Relaxed surfaces of InGaS2 (Cmc21)

Miller indices refer to the conventional cell with roughly a = 11.2 Å, b = 6.4 Å, c = 16.0 Å. A slab's termination, or an adsorbate's site, needn't be the most stable one. Unless it was free, the lattice is the bulk crystal's, which may come from another functional.

A (001) slab (6 Ga, 6 In and 12 S atoms), relaxed in r2SCAN+rVV10 with the first 12 atoms held:
24
Lattice="6.4355 0 0 3.2177 5.5751 0 0 0 27.2284" pbc="T T F"
In 2.143 0 10.828
Ga 5.362 1.859 11.038
Ga 2.144 3.716 11.038
S 4.383 0 12.05
S 7.46 1.939 12.055
S 4.243 3.636 12.055
S 2.228 0 15.174
S 5.323 1.787 15.181
S 8.541 3.788 15.181
Ga 4.29 0 16.201
In 1.074 1.857 16.423
In 4.292 3.718 16.423
S 4.207 0 7.176
S 1.113 1.787 7.173
S 4.331 3.788 7.173
Ga 2.143 0 8.197
In 5.363 1.859 8.418
In 2.145 3.716 8.418
In 4.29 0 18.831
Ga 1.074 1.857 19.042
Ga 4.292 3.718 19.042
S 2.052 0 20.064
S 5.411 1.94 20.06
S 2.193 3.635 20.06
